Relaxed crystal structures

CsNbTe3 (P63mc), relaxed in r2SCAN:
{"group": "P6_3mc", "cell": {"a": 8.232, "c": 6.406}, "sites": [["Cs", "2b", "1/3", "2/3", 0], ["Nb", "2a", 0, 0, 0.2115], ["Te", "6c", 0.1622, 0.8378, 0.4944]]}

CsTaSe3 (P63mc), relaxed in r2SCAN:
{"group": "P6_3mc", "cell": {"a": 7.686, "c": 6.176}, "sites": [["Cs", "2b", "1/3", "2/3", 0], ["Ta", "2a", 0, 0, 0.2021], ["Se", "6c", 0.1573, 0.8427, 0.4963]]}

CsTaS3 (P63mc), relaxed in r2SCAN:
{"group": "P6_3mc", "cell": {"a": 7.418, "c": 6.035}, "sites": [["Cs", "2b", "1/3", "2/3", 0], ["Ta", "2a", 0, 0, 0.201], ["S", "6c", 0.153, 0.847, 0.499]]}

CsPt3Pb (Cmcm), no spin, relaxed in r2SCAN:
{"group": "Cmcm", "cell": {"a": 4.4, "b": 23.617, "c": 5.426}, "sites": [["Cs", "4c", 0, 0.0695, 0.25], ["Pb", "4c", 0, 0.3532, 0.25], ["Pt", "4c", 0, 0.6865, 0.25], ["Pt", "8f", 0, 0.7899, -0.001]]}

CsPt3Pb (P-3m1), no spin, relaxed in r2SCAN:
{"group": "P-3m1", "cell": {"a": 5.362, "c": 14.204}, "sites": [["Cs", "2d", "1/3", "2/3", 0.6849], ["Pb", "2d", "1/3", "2/3", 0.16], ["Pt", "6i", 0.8311, 0.1689, 0.0808]]}

CsPt3Bi (Cmcm), relaxed in r2SCAN:
{"group": "Cmcm", "cell": {"a": 4.379, "b": 23.655, "c": 5.514}, "sites": [["Cs", "4c", 0, 0.0702, 0.25], ["Bi", "4c", 0, 0.3476, 0.25], ["Pt", "4c", 0, 0.6859, 0.25], ["Pt", "8f", 0, 0.7898, -0.0014]]}

CsPt3Pb (Pmmn), relaxed in r2SCAN:
{"group": "Pmmn", "origin": 2, "cell": {"a": 4.401, "b": 5.46, "c": 11.505}, "sites": [["Cs", "2a", 0.25, 0.25, 0.6314], ["Pb", "2a", 0.25, 0.25, 0.2066], ["Pt", "2b", 0.25, 0.75, 0.1326], ["Pt", "4e", 0.25, 0.0026, 0.9209]]}

Pt3Pb (Pm-3m), no spin, relaxed in r2SCAN:
{"group": "Pm-3m", "cell": {"a": 4.093}, "sites": [["Pb", "1a", 0, 0, 0], ["Pt", "3c", 0, 0.5, 0.5]]}

CsPt3Pb (Cmcm), relaxed in r2SCAN:
{"group": "Cmcm", "cell": {"a": 4.4, "b": 23.638, "c": 5.426}, "sites": [["Cs", "4c", 0, 0.0696, 0.25], ["Pb", "4c", 0, 0.3531, 0.25], ["Pt", "4c", 0, 0.6865, 0.25], ["Pt", "8f", 0, 0.7899, -0.001]]}

CsPt3Tl (Cmcm), relaxed in r2SCAN:
{"group": "Cmcm", "cell": {"a": 4.459, "b": 23.491, "c": 5.469}, "sites": [["Cs", "4c", 0, 0.0727, 0.25], ["Tl", "4c", 0, 0.3438, 0.25], ["Pt", "4c", 0, 0.6829, 0.25], ["Pt", "8f", 0, 0.7855, -0.006]]}

Cs2Pt (P63/mmc), no spin, relaxed in r2SCAN:
{"group": "P6_3/mmc", "cell": {"a": 5.775, "c": 7.899}, "sites": [["Cs", "2a", 0, 0, 0], ["Cs", "2d", "1/3", "2/3", 0.75], ["Pt", "2c", "1/3", "2/3", 0.25]]}

CsPbI3 (Pnma), relaxed in r2SCAN:
{"group": "Pnma", "cell": {"a": 10.669, "b": 4.847, "c": 18.018}, "sites": [["Cs", "4c", 0.4187, 0.25, 0.672], ["Pb", "4c", 0.1617, 0.25, 0.4395], ["I", "4c", 0.1636, 0.25, 0.002], ["I", "4c", 0.297, 0.25, 0.2875], ["I", "4c", 0.0289, 0.25, 0.6116]]}

CsPt3Tl (P-3m1), relaxed in r2SCAN:
{"group": "P-3m1", "cell": {"a": 5.434, "c": 14.234}, "sites": [["Cs", "2d", "1/3", "2/3", 0.691], ["Tl", "2d", "1/3", "2/3", 0.1429], ["Pt", "6i", 0.8303, 0.1697, 0.0773]]}

CsPt3Tl (Pmmn), relaxed in r2SCAN:
{"group": "Pmmn", "origin": 2, "cell": {"a": 4.477, "b": 5.471, "c": 10.921}, "sites": [["Cs", "2a", 0.25, 0.25, 0.1199], ["Pt", "2b", 0.25, 0.75, 0.6443], ["Pt", "4e", 0.25, 0.007, 0.4246], ["Tl", "2a", 0.25, 0.25, 0.7004]]}
